Relaxed crystal structures

MnB2 (P63/mmc), relaxed in revTPSS:
{"group": "P6_3/mmc", "cell": {"a": 2.748, "c": 6.927}, "sites": [["Mn", "2c", "1/3", "2/3", 0.25], ["B", "4f", "1/3", "2/3", 0.5528]]}
